Relaxed structures from a DFT study of interstitial H in amorphous Ga2O3

They can include metastable forms and reference structures, such as a clean host or a free molecule. Learned potentials proposed many of the starting structures, and made any amorphous part.

A periodic cell (72 Ga, 1 H and 108 O atoms, charge -1), relaxed in r2SCAN:
181
Lattice="12.7443 0 0 0 12.7443 0 0 0 12.7443" pbc="T T T"
O 10.346 6.84 0.246
O 8.294 8.551 0.172
O 4.194 3.916 0.322
Ga 7.98 12.279 0.283
O 3.677 11.091 0.376
Ga 6.681 9.289 0.634
O 1.001 12.483 0.587
O 10.841 3.915 0.667
Ga 1.844 10.817 0.667
O 9.235 10.951 0.673
O 1.576 5.278 0.758
O 7.824 5.401 0.811
O 6.542 11.129 0.791
Ga 11.87 12.338 0.848
O 5.12 6.348 0.873
Ga 8.647 3.718 1.041
Ga 5.887 4.611 1.037
Ga 2.17 1.191 1.254
O 1.051 2.683 1.28
O 12.667 7.489 1.287
O 6.83 3.042 1.4
O 8.301 0.768 1.566
Ga 12.002 2.842 1.578
Ga 2.726 4.004 1.57
O 11.229 1.11 1.682
O 11.614 10.699 1.74
Ga 4.955 11.525 1.729
Ga 10.925 7.172 1.959
H 7.266 7.478 2.037
O 3.084 7.752 2.045
Ga 1.508 6.712 2.06
O 6.633 8.205 2.132
O 3.32 2.461 2.293
O 1.647 10.023 2.32
O 5.382 0.424 2.361
Ga 9.737 10.46 2.393
Ga 6.858 1.578 2.521
O 2.708 0.039 2.698
O 9.241 3.148 2.673
Ga 4.527 6.593 2.69
O 10.328 8.717 2.83
O 5.594 5.019 2.937
O 2.917 5.362 2.946
O 4.817 10.168 2.893
Ga 9.584 1.204 2.974
Ga 3.228 9.312 3.068
Ga 12.722 10.157 3.115
O 12.006 3.786 3.212
O 10.335 6.163 3.275
Ga 4.104 1.302 3.413
O 7.998 10.225 3.505
Ga 10.258 4.39 3.558
O 9.991 11.981 3.572
O 0.122 11.823 3.847
O 0.821 6.602 3.866
O 7.906 1.11 4.005
Ga 6.735 8.82 3.967
O 5.141 7.715 4.098
O 5.654 2.22 4.168
O 8.07 7.415 4.311
Ga 1.711 12.725 4.293
O 10.757 1.707 4.369
Ga 5.55 4.04 4.471
Ga 9.807 8.055 4.532
Ga 12.659 2.817 4.634
Ga 11.59 0.122 4.664
Ga 2.113 5.431 4.704
O 12.492 9.265 4.73
O 2.797 8.971 4.779
O 1.615 3.646 4.934
Ga 8.87 11.19 4.88
O 3.131 1.266 5.01
O 0.462 1.144 5.113
O 9.242 4.533 5.133
Ga 12.73 7.385 5.338
Ga 6.787 0.942 5.445
O 9.879 9.729 5.412
O 2.597 11.574 5.421
Ga 7.995 5.935 5.453
O 4.147 4.157 5.698
O 6.5 4.985 5.726
O 3.219 6.57 5.746
Ga 4.316 8.15 5.748
O 10.92 7.122 5.765
O 6.352 9.374 5.839
O 5.402 12.391 5.878
Ga 2.937 2.819 6.091
O 11.837 3.613 6.094
Ga 1.963 9.947 6.147
O 7.893 12.122 6.092
Ga 11.559 10.196 6.234
O 10.916 12.023 6.201
O 0.869 5.781 6.424
Ga 3.676 0.016 6.459
Ga 10.054 3.615 6.512
Ga 6.496 11.042 6.683
O 0.964 8.238 6.759
O 6.913 2.03 6.919
O 8.381 7.056 6.893
Ga 4.968 5.369 7.013
O 5.468 7.203 6.985
O 0.489 10.821 7.047
O 9.711 1.983 7.203
Ga 0.385 4.219 7.231
O 3.428 9.282 7.187
O 3.948 1.695 7.325
Ga 2.233 6.796 7.33
Ga 7.009 8.214 7.407
Ga 10.71 0.443 7.632
O 1.938 3.3 7.615
Ga 10.151 6.94 7.577
O 11.143 9.087 7.686
O 9.812 4.924 7.806
O 8.09 9.941 7.928
O 2.805 11.981 8.018
Ga 8.123 1.4 8.213
Ga 5.424 2.264 8.232
O 3.443 5.61 8.188
O 12.408 0.792 8.278
O 5.603 4.118 8.328
O 5.636 10.803 8.316
O 11.849 6.604 8.435
Ga 12.731 8.248 8.39
Ga 0.9 12.081 8.367
Ga 3.821 10.483 8.542
O 9.275 0.042 8.75
O 12.393 3.868 8.882
Ga 9.798 9.728 8.918
O 6.381 0.87 9.073
O 1.813 7.342 9.101
O 9.567 7.787 9.206
Ga 2.619 3.151 9.342
Ga 8.901 4.368 9.3
O 6.705 8.253 9.338
O 7.536 5.561 9.449
O 8.157 2.724 9.544
O 10.998 11.123 9.541
Ga 7.037 10.086 9.554
O 0.426 9.338 9.746
Ga 12.523 2.151 9.768
Ga 11.749 5.371 9.779
O 1.577 1.739 9.919
O 4.23 2.545 9.976
Ga 5.947 4.792 10.024
Ga 3.059 6.16 9.956
Ga 8.049 7.22 10.145
O 3.514 9.607 10.142
O 1.017 11.923 10.235
Ga 5.653 0.016 10.48
O 10.902 1.661 10.531
O 2.211 4.584 10.508
O 8.725 10.103 10.497
O 3.91 12.169 10.531
Ga 10.095 12.635 10.518
O 10.214 4.719 10.559
O 4.836 6.135 10.633
Ga 1.934 8.75 10.654
Ga 2.349 0.358 10.899
Ga 12.369 10.656 10.883
O 6.17 11.023 10.908
O 12.66 6.23 11.199
Ga 7.511 2.147 11.269
O 8.42 0.255 11.386
O 12.574 3.366 11.417
O 6.253 3.671 11.434
Ga 4.457 10.466 11.511
O 2.727 7.304 11.553
Ga 10.67 3.218 11.684
O 11.234 9.138 11.687
O 5.97 1.174 11.899
Ga 4.585 2.54 11.868
Ga 0.937 4.749 11.869
O 11.318 11.942 11.89
Ga 9.527 9.679 12.089
O 1.144 9.815 12.067
O 8.891 2.877 12.19
Ga 4.474 7.19 12.161
O 3.056 1.344 12.34
Ga 11.933 7.547 12.264
O 5.236 8.876 12.292
Ga 8.555 6.677 12.409

A periodic cell (72 Ga, 1 H and 108 O atoms, charge -1), relaxed in HSE06:
181
Lattice="12.7443 0 0 0 12.7443 0 0 0 12.7443" pbc="T T T"
O 8.274 8.543 0.165
O 4.217 3.9 0.337
O 10.33 6.836 0.261
Ga 7.993 12.272 0.286
O 3.674 11.097 0.363
Ga 6.673 9.293 0.638
O 0.997 12.479 0.6
O 10.832 3.883 0.662
Ga 1.845 10.821 0.664
O 9.229 10.93 0.678
O 1.589 5.278 0.751
O 7.81 5.385 0.797
O 6.54 11.132 0.782
O 5.103 6.349 0.88
Ga 11.87 12.33 0.856
Ga 8.636 3.701 1.033
Ga 5.889 4.619 1.063
Ga 2.153 1.2 1.247
O 1.03 2.681 1.241
O 12.656 7.463 1.288
O 6.826 3.045 1.414
O 8.292 0.761 1.57
Ga 11.992 2.821 1.576
Ga 2.739 4.017 1.56
O 11.226 1.094 1.692
Ga 4.952 11.537 1.712
O 11.611 10.702 1.761
Ga 10.918 7.164 1.969
H 7.268 7.489 2.031
Ga 1.5 6.706 2.064
O 3.067 7.751 2.064
O 6.64 8.211 2.136
O 5.36 0.437 2.35
O 3.273 2.473 2.307
O 1.642 10.027 2.314
Ga 9.741 10.452 2.399
Ga 6.845 1.571 2.516
O 2.692 0.063 2.701
O 9.236 3.144 2.665
Ga 4.514 6.6 2.693
O 10.325 8.707 2.837
O 5.577 5.026 2.946
O 2.905 5.366 2.945
O 4.794 10.183 2.868
Ga 9.568 1.201 2.98
Ga 3.221 9.32 3.066
Ga 12.73 10.168 3.125
O 12.001 3.764 3.208
O 10.342 6.144 3.276
Ga 4.088 1.319 3.406
O 8.007 10.205 3.512
Ga 10.256 4.375 3.552
O 9.98 11.975 3.574
O 0.814 6.604 3.873
O 0.121 11.823 3.865
O 7.883 1.105 3.999
Ga 6.755 8.799 3.977
O 5.138 7.729 4.089
O 5.641 2.226 4.161
O 8.085 7.406 4.32
Ga 1.708 12.734 4.293
O 10.733 1.7 4.37
Ga 5.555 4.042 4.475
Ga 9.812 8.068 4.545
Ga 12.675 2.835 4.635
Ga 11.583 0.131 4.655
Ga 2.107 5.444 4.704
O 12.489 9.268 4.731
O 2.806 8.994 4.781
Ga 8.869 11.18 4.877
O 3.132 1.279 5.015
O 1.62 3.666 4.962
O 0.455 1.158 5.08
O 9.256 4.524 5.133
Ga 12.733 7.395 5.345
Ga 6.784 0.932 5.446
O 9.89 9.738 5.415
O 2.589 11.593 5.427
Ga 8.012 5.923 5.456
O 4.158 4.17 5.704
O 6.516 4.977 5.721
O 3.201 6.584 5.738
Ga 4.31 8.146 5.74
O 10.924 7.134 5.77
O 6.371 9.369 5.84
O 5.403 12.387 5.879
Ga 2.957 2.829 6.101
O 11.85 3.609 6.097
O 7.888 12.109 6.08
Ga 1.975 9.959 6.154
Ga 11.57 10.203 6.239
O 10.94 12.031 6.202
O 0.867 5.79 6.439
Ga 3.68 0.023 6.454
Ga 10.07 3.614 6.511
Ga 6.496 11.036 6.678
O 0.963 8.244 6.763
O 6.915 2.006 6.925
O 8.385 7.051 6.889
Ga 4.981 5.37 7.017
O 5.475 7.199 6.958
O 0.502 10.818 7.057
O 9.721 1.987 7.201
Ga 0.405 4.214 7.223
O 3.437 9.286 7.182
O 3.964 1.695 7.32
Ga 2.232 6.803 7.331
Ga 7.014 8.21 7.395
Ga 10.72 0.451 7.627
O 1.96 3.309 7.626
Ga 10.155 6.931 7.579
O 11.149 9.103 7.691
O 9.812 4.922 7.8
O 8.091 9.94 7.931
O 2.813 11.979 8.011
Ga 8.136 1.403 8.214
Ga 5.429 2.261 8.238
O 3.459 5.641 8.183
O 12.413 0.785 8.284
O 5.599 4.116 8.33
O 5.64 10.803 8.309
Ga 12.726 8.252 8.391
Ga 0.91 12.081 8.371
O 11.843 6.611 8.451
Ga 3.828 10.484 8.535
O 9.294 0.055 8.75
O 12.4 3.866 8.866
Ga 9.792 9.723 8.919
O 6.393 0.889 9.096
O 1.819 7.35 9.099
O 9.564 7.786 9.191
Ga 8.904 4.372 9.294
O 6.707 8.246 9.318
Ga 2.614 3.153 9.359
O 8.175 2.725 9.536
O 7.538 5.555 9.453
Ga 7.035 10.074 9.547
O 10.98 11.111 9.569
Ga 12.522 2.157 9.765
Ga 11.761 5.359 9.78
O 0.414 9.325 9.76
O 1.571 1.746 9.931
O 4.222 2.542 9.978
Ga 5.949 4.792 10.023
Ga 3.065 6.17 9.951
Ga 8.052 7.22 10.132
O 3.506 9.623 10.137
O 1.024 11.923 10.233
Ga 5.655 0.012 10.482
O 10.918 1.656 10.543
O 2.213 4.597 10.504
O 10.219 4.712 10.545
O 8.713 10.071 10.498
O 3.914 12.177 10.53
Ga 10.106 12.634 10.524
O 4.838 6.128 10.639
Ga 1.934 8.758 10.652
Ga 2.355 0.362 10.895
Ga 12.367 10.651 10.89
O 6.161 11.017 10.892
O 12.651 6.229 11.205
Ga 7.511 2.141 11.251
O 8.433 0.244 11.392
O 12.563 3.399 11.39
O 6.25 3.65 11.407
O 2.741 7.317 11.541
Ga 4.455 10.466 11.504
Ga 10.663 3.217 11.676
O 11.227 9.129 11.71
O 5.977 1.17 11.893
Ga 4.597 2.535 11.866
Ga 0.938 4.756 11.866
O 11.327 11.939 11.899
Ga 9.516 9.663 12.089
O 1.149 9.824 12.062
O 8.882 2.874 12.179
Ga 4.48 7.191 12.158
O 3.057 1.341 12.341
Ga 11.913 7.532 12.272
O 5.232 8.877 12.294
Ga 8.546 6.673 12.411

A periodic cell (72 Ga and 108 O atoms), relaxed in r2SCAN:
180
Lattice="12.7443 0 0 0 12.7443 0 0 0 12.7443" pbc="T T T"
Ga 8.087 12.044 0.24
O 4.122 3.926 0.332
Ga 6.735 9.096 0.388
O 3.691 11.075 0.416
O 10.129 7.5 0.521
O 1.023 12.474 0.63
O 10.831 3.875 0.695
O 9.118 10.475 0.663
Ga 1.856 10.804 0.698
O 6.589 10.96 0.665
O 1.56 5.219 0.791
O 7.75 5.202 0.828
O 5.177 6.323 0.897
Ga 11.897 12.334 0.876
Ga 8.601 3.554 1.039
Ga 5.859 4.484 1.01
Ga 2.207 1.156 1.328
Ga 8.511 6.763 1.267
O 12.679 7.422 1.306
O 6.796 2.861 1.385
O 1.075 2.646 1.506
O 8.36 0.524 1.567
Ga 12.007 2.852 1.638
Ga 2.696 3.928 1.641
O 11.243 1.108 1.7
Ga 5.084 11.395 1.68
O 7.357 8.128 1.828
O 11.625 10.675 1.772
O 3.095 7.696 2.027
Ga 1.534 6.653 2.07
Ga 11.069 7.28 2.177
O 3.453 2.402 2.281
O 5.419 0.264 2.432
O 1.679 10.007 2.358
Ga 9.784 10.388 2.419
Ga 6.905 1.392 2.476
O 9.849 6.006 2.634
O 9.178 3.036 2.686
Ga 4.522 6.466 2.671
O 2.724 0.024 2.777
O 4.999 9.949 2.76
O 5.552 4.88 2.921
Ga 9.618 1.126 2.979
O 2.871 5.34 2.976
Ga 3.3 9.269 3.007
O 10.496 8.729 3.131
O 11.928 3.89 3.25
Ga 0.021 10.244 3.186
Ga 4.148 1.229 3.461
Ga 10.138 4.372 3.481
O 8.084 10.183 3.514
Ga 6.818 8.741 3.623
O 10.029 11.951 3.587
O 0.132 11.95 3.803
O 0.753 6.664 3.86
O 5.302 7.631 3.926
O 7.921 0.993 3.999
O 5.679 2.158 4.217
O 8.131 7.452 4.33
Ga 1.708 0.068 4.355
O 10.762 1.739 4.37
Ga 5.582 3.985 4.501
Ga 11.625 0.189 4.725
Ga 12.617 2.909 4.683
Ga 2.076 5.502 4.753
Ga 9.73 8.256 4.799
O 3.021 9.109 4.773
O 12.588 9.404 4.835
Ga 8.838 11.281 4.88
O 1.604 3.709 4.952
O 3.124 1.323 5.055
O 9.333 4.662 5.13
O 0.456 1.238 5.173
Ga 12.733 7.465 5.377
Ga 6.767 0.98 5.451
Ga 8.006 5.989 5.479
O 2.536 11.637 5.503
Ga 4.493 8.181 5.626
O 9.861 9.891 5.586
O 6.577 4.944 5.725
O 3.253 6.67 5.654
O 10.92 7.146 5.737
O 4.205 4.181 5.756
O 6.259 9.378 5.792
O 5.311 12.459 5.827
Ga 2.934 2.886 6.113
Ga 1.978 9.96 6.146
O 7.798 12.117 6.098
O 11.839 3.722 6.163
O 10.947 12.118 6.256
O 0.933 5.876 6.443
Ga 11.583 10.29 6.357
Ga 3.632 0.086 6.537
Ga 10.056 3.736 6.581
Ga 6.332 11.073 6.562
O 0.974 8.301 6.773
O 6.909 2.059 6.938
O 5.571 7.188 6.877
O 8.428 7.172 6.887
Ga 5.053 5.383 7.046
O 0.494 10.851 7.127
O 9.71 2.086 7.239
O 3.382 9.196 7.24
Ga 0.411 4.334 7.284
Ga 2.37 6.983 7.3
O 3.943 1.771 7.393
Ga 7.011 8.32 7.356
O 1.963 3.406 7.639
Ga 10.722 0.55 7.672
Ga 10.13 7.001 7.688
O 11.124 9.043 7.737
O 9.663 5.007 7.892
O 8.129 9.943 7.928
O 2.81 11.997 8.081
Ga 8.126 1.48 8.249
O 3.533 5.76 8.166
O 12.431 0.849 8.304
Ga 5.448 2.345 8.27
O 5.598 10.85 8.255
O 5.757 4.216 8.41
Ga 0.027 8.237 8.437
Ga 0.898 12.112 8.428
O 11.821 6.611 8.476
Ga 3.796 10.448 8.539
O 9.278 0.115 8.763
O 12.4 3.904 8.921
Ga 9.801 9.773 8.95
O 6.375 0.926 9.114
O 1.767 7.344 9.1
O 6.596 8.35 9.271
Ga 2.623 3.164 9.356
O 9.517 7.795 9.367
Ga 8.85 4.458 9.461
Ga 7.04 10.183 9.485
O 11.016 11.166 9.532
O 8.092 2.799 9.601
O 0.472 9.413 9.722
Ga 12.546 2.166 9.795
Ga 11.732 5.379 9.829
O 1.609 1.741 9.913
Ga 3.037 6.183 9.941
O 4.266 2.679 10.004
O 7.582 5.668 10.026
Ga 5.919 4.799 10.18
Ga 7.901 7.458 10.207
O 3.49 9.608 10.157
O 0.968 11.97 10.299
Ga 5.605 0.02 10.47
O 2.162 4.622 10.473
O 8.735 10.175 10.499
Ga 10.093 12.615 10.538
O 10.93 1.637 10.556
O 10.245 4.685 10.633
O 3.869 12.181 10.593
O 4.779 6.138 10.693
Ga 1.913 8.767 10.689
Ga 12.351 10.663 10.899
O 6.122 11.018 10.853
Ga 2.311 0.366 10.955
Ga 7.476 2.097 11.312
O 12.559 6.207 11.311
O 8.421 0.176 11.406
O 12.619 3.312 11.484
O 11.255 9.072 11.532
Ga 4.433 10.46 11.518
O 6.23 3.665 11.585
O 2.648 7.283 11.573
Ga 10.693 3.164 11.719
O 5.922 1.155 11.899
Ga 4.548 2.526 11.911
Ga 0.939 4.751 11.882
O 7.953 8.117 11.993
Ga 9.49 9.313 11.994
O 11.275 11.9 11.954
O 1.117 9.811 12.109
O 8.913 2.754 12.201
Ga 4.372 7.14 12.24
Ga 11.873 7.565 12.338
O 5.116 8.835 12.314
O 3.007 1.374 12.374
